Relaxed structures from a DFT study of these cases:
- the reaction Zn* + 2 Cl* → Zn vacancy + ZnCl2(g) at a top Zn atom (originally bonded to 4 Cl) on δ-ZnCl2(100)
- the reaction Zn* + 2 Cl* + CO(g) → Zn vacancy + ZnCl2(CO)(g) at a top Zn atom (originally bonded to 4 Cl) on δ-ZnCl2(100)
- the vacancy left by removing a top Zn atom (originally bonded to 4 Cl) and 2 Cl on δ-ZnCl2(100)
- the etch reaction ZnCl2(s) + CO(g) → ZnCl2(CO)(g) of bulk ZnCl2 (Pna21)

They can include metastable forms and reference structures, such as a clean host or a free molecule. Learned potentials proposed many of the starting structures, and made any amorphous part.

A slab (1 C, 48 Cl, 1 O and 24 Zn atoms), relaxed in r2SCAN+rVV10 with the first 25 atoms held:
74
Lattice="14.2558 0 0 6.3256 12.7756 0 0 0 30" pbc="T T F"
Cl 6.195 4.799 6
Cl 2.006 2.344 6.452
Cl 12.91 4.214 7.251
Cl 17.442 6.959 7.283
Cl 15.6 10.086 7.442
Zn 5.166 5.854 7.519
Cl 10.482 6.869 7.508
Cl 8.412 10.094 7.647
Cl 7.174 0.684 7.755
Zn 14.795 3.113 7.762
Cl 14.066 0.387 8.644
Zn 17.054 8.763 8.643
Zn 15.07 12.024 8.582
Zn 12.102 5.801 8.713
Zn 9.831 8.683 8.748
Cl 10.554 0.621 8.873
Cl 4.771 3.65 9.021
Cl 8.427 3.988 9.052
Cl 6.236 7.026 9.148
Cl 18.858 10.069 9.106
Zn 7.963 11.846 9.054
Zn 6.776 2.445 9.185
Cl 13.71 7.322 9.242
Cl 11.514 10.148 9.256
Cl 3.399 0.429 9.473
Zn 18.572 12.204 9.768
Cl 15.349 3.522 9.914
Zn 3.103 2.538 10.228
Zn 7.904 5.89 10.197
Zn 13.258 9.26 10.384
Cl 11.495 4.563 10.536
Cl 16.608 7.712 10.641
Cl 14.694 11.063 10.591
Cl 9.345 7.586 10.698
Cl 7.472 10.653 10.925
Cl 6.325 1.287 11.102
Cl 18.71 12.624 12.002
Cl 7.12 5.123 12.201
Cl 5.506 8.406 12.307
Cl 9.389 2.185 12.404
Cl 3.594 3.014 12.41
Cl 14.559 5.63 12.376
Cl 10.771 11.557 12.429
Zn 12.384 5.044 12.57
Zn 17.528 8.204 12.65
Cl 13.413 8.986 12.641
Zn 8.555 11.298 12.799
Zn 7.295 1.642 13.122
Cl 1.155 0.409 13.443
Cl 16.509 10.026 13.523
Cl 11.024 6.536 13.625
Cl 12.633 3.163 13.826
Zn 18.108 11.562 13.944
Cl 8.589 9.46 14.139
Zn 2.726 1.88 14.184
Cl 3.242 6.529 14.2
Cl 13.777 12.428 14.24
Zn 10.555 2.416 14.326
Zn 6.468 8.664 14.328
Zn 7.59 4.872 14.428
Zn 15.468 5.526 14.448
Zn 12.534 8.004 14.481
Zn 11.643 11.712 14.519
Cl 6.292 2.99 14.653
Cl 10.914 0.407 15.334
Cl 5.379 10.465 15.269
Cl 15.93 3.513 15.428
Cl 4.024 0.55 15.541
Cl 9.473 4.084 15.481
Cl 6.779 6.719 15.507
Cl 14.059 6.832 15.722
Cl 11.739 9.756 15.713
C 8.578 10.32 17.559
O 8.068 9.324 17.687

A slab (46 Cl and 23 Zn atoms), relaxed in r2SCAN+rVV10 with the first 25 atoms held:
69
Lattice="14.2558 0 0 6.3256 12.7756 0 0 0 30" pbc="T T F"
Cl 6.195 4.799 6
Cl 2.006 2.344 6.452
Cl 12.91 4.214 7.251
Cl 17.442 6.959 7.283
Cl 15.6 10.086 7.442
Zn 5.166 5.854 7.519
Cl 10.482 6.869 7.508
Cl 8.412 10.094 7.647
Cl 7.174 0.684 7.755
Zn 14.795 3.113 7.762
Cl 14.066 0.387 8.644
Zn 17.054 8.763 8.643
Zn 15.07 12.024 8.582
Zn 12.102 5.801 8.713
Zn 9.831 8.683 8.748
Cl 10.554 0.621 8.873
Cl 4.771 3.65 9.021
Cl 8.427 3.988 9.052
Cl 6.236 7.026 9.148
Cl 18.858 10.069 9.106
Zn 7.963 11.846 9.054
Zn 6.776 2.445 9.185
Cl 13.71 7.322 9.242
Cl 11.514 10.148 9.256
Cl 3.399 0.429 9.473
Zn 18.556 12.196 9.756
Cl 15.261 3.548 9.9
Zn 3.014 2.563 10.041
Zn 7.876 5.867 10.222
Cl 11.675 4.342 10.378
Zn 13.221 9.21 10.439
Cl 16.693 7.643 10.615
Cl 14.693 10.981 10.599
Cl 9.332 7.546 10.691
Cl 6.411 1.264 11.147
Cl 7.833 10.791 11.089
Cl 18.666 12.523 11.986
Cl 3.412 3.251 12.2
Cl 6.992 4.991 12.15
Cl 5.627 8.47 12.246
Cl 9.696 2.41 12.256
Cl 14.516 5.713 12.35
Zn 11.398 3.953 12.64
Zn 17.65 8.13 12.611
Cl 12.696 8.967 12.638
Zn 8.508 11.611 13.093
Zn 6.079 1.524 13.362
Cl 10.795 6.033 13.469
Zn 12.897 6.858 13.505
Cl 16.493 9.887 13.483
Cl 0.8 0.526 13.652
Cl 4.057 0.229 13.81
Zn 2.425 2.069 13.844
Zn 18.072 11.439 13.927
Cl 12.871 3.115 13.988
Cl 3.356 6.459 14.146
Zn 6.656 8.731 14.234
Cl 8.766 9.68 14.216
Cl 7.644 0.247 14.366
Zn 9.468 1.65 14.362
Zn 7.371 4.78 14.391
Zn 15.54 5.474 14.378
Cl 5.638 3.251 14.743
Cl 5.421 10.403 15.218
Cl 11.023 0.317 15.325
Cl 6.982 6.793 15.409
Cl 1.894 3.54 15.454
Cl 9.047 3.657 15.451
Cl 14.006 6.75 15.511

A slab (46 Cl and 23 Zn atoms), relaxed in r2SCAN+rVV10 with the first 25 atoms held:
69
Lattice="14.2558 0 0 6.3256 12.7756 0 0 0 30" pbc="T T F"
Cl 6.195 4.799 6
Cl 2.006 2.344 6.452
Cl 12.91 4.214 7.251
Cl 17.442 6.959 7.283
Cl 15.6 10.086 7.442
Zn 5.166 5.854 7.519
Cl 10.482 6.869 7.508
Cl 8.412 10.094 7.647
Cl 7.174 0.684 7.755
Zn 14.795 3.113 7.762
Cl 14.066 0.387 8.644
Zn 17.054 8.763 8.643
Zn 15.07 12.024 8.582
Zn 12.102 5.801 8.713
Zn 9.831 8.683 8.748
Cl 10.554 0.621 8.873
Cl 4.771 3.65 9.021
Cl 8.427 3.988 9.052
Cl 6.236 7.026 9.148
Cl 18.858 10.069 9.106
Zn 7.963 11.846 9.054
Zn 6.776 2.445 9.185
Cl 13.71 7.322 9.242
Cl 11.514 10.148 9.256
Cl 3.399 0.429 9.473
Zn 18.557 12.199 9.773
Cl 15.276 3.543 9.893
Zn 3.032 2.56 10.066
Zn 7.859 5.858 10.227
Cl 11.754 4.3 10.37
Zn 13.238 9.225 10.423
Cl 16.672 7.628 10.622
Cl 14.703 10.992 10.6
Cl 9.344 7.525 10.682
Cl 6.335 1.268 11.132
Cl 7.853 10.786 11.081
Cl 18.572 12.521 12.014
Cl 9.456 2.564 12.217
Cl 3.44 3.323 12.186
Cl 6.931 5.083 12.166
Cl 5.651 8.505 12.227
Cl 14.434 5.467 12.455
Zn 11.17 4.086 12.555
Zn 17.691 8.119 12.585
Cl 12.817 8.954 12.643
Zn 8.557 11.664 13.065
Zn 6.302 1.541 13.375
Cl 0.844 0.628 13.474
Cl 10.81 6.146 13.48
Zn 12.962 6.862 13.528
Cl 16.512 9.824 13.505
Cl 4.116 0.243 13.799
Zn 2.56 2.069 13.831
Zn 18.078 11.387 13.969
Cl 12.256 2.905 14.083
Cl 3.426 6.418 14.105
Zn 6.708 8.745 14.211
Cl 8.805 9.727 14.189
Cl 7.889 0.367 14.351
Zn 9.913 1.84 14.361
Zn 7.393 4.783 14.394
Zn 15.631 5.479 14.408
Cl 5.667 3.246 14.719
Cl 5.489 10.407 15.213
Cl 1.858 3.49 15.439
Cl 7.012 6.819 15.395
Cl 10.985 0.129 15.466
Cl 9.071 3.737 15.494
Cl 14.103 6.789 15.516
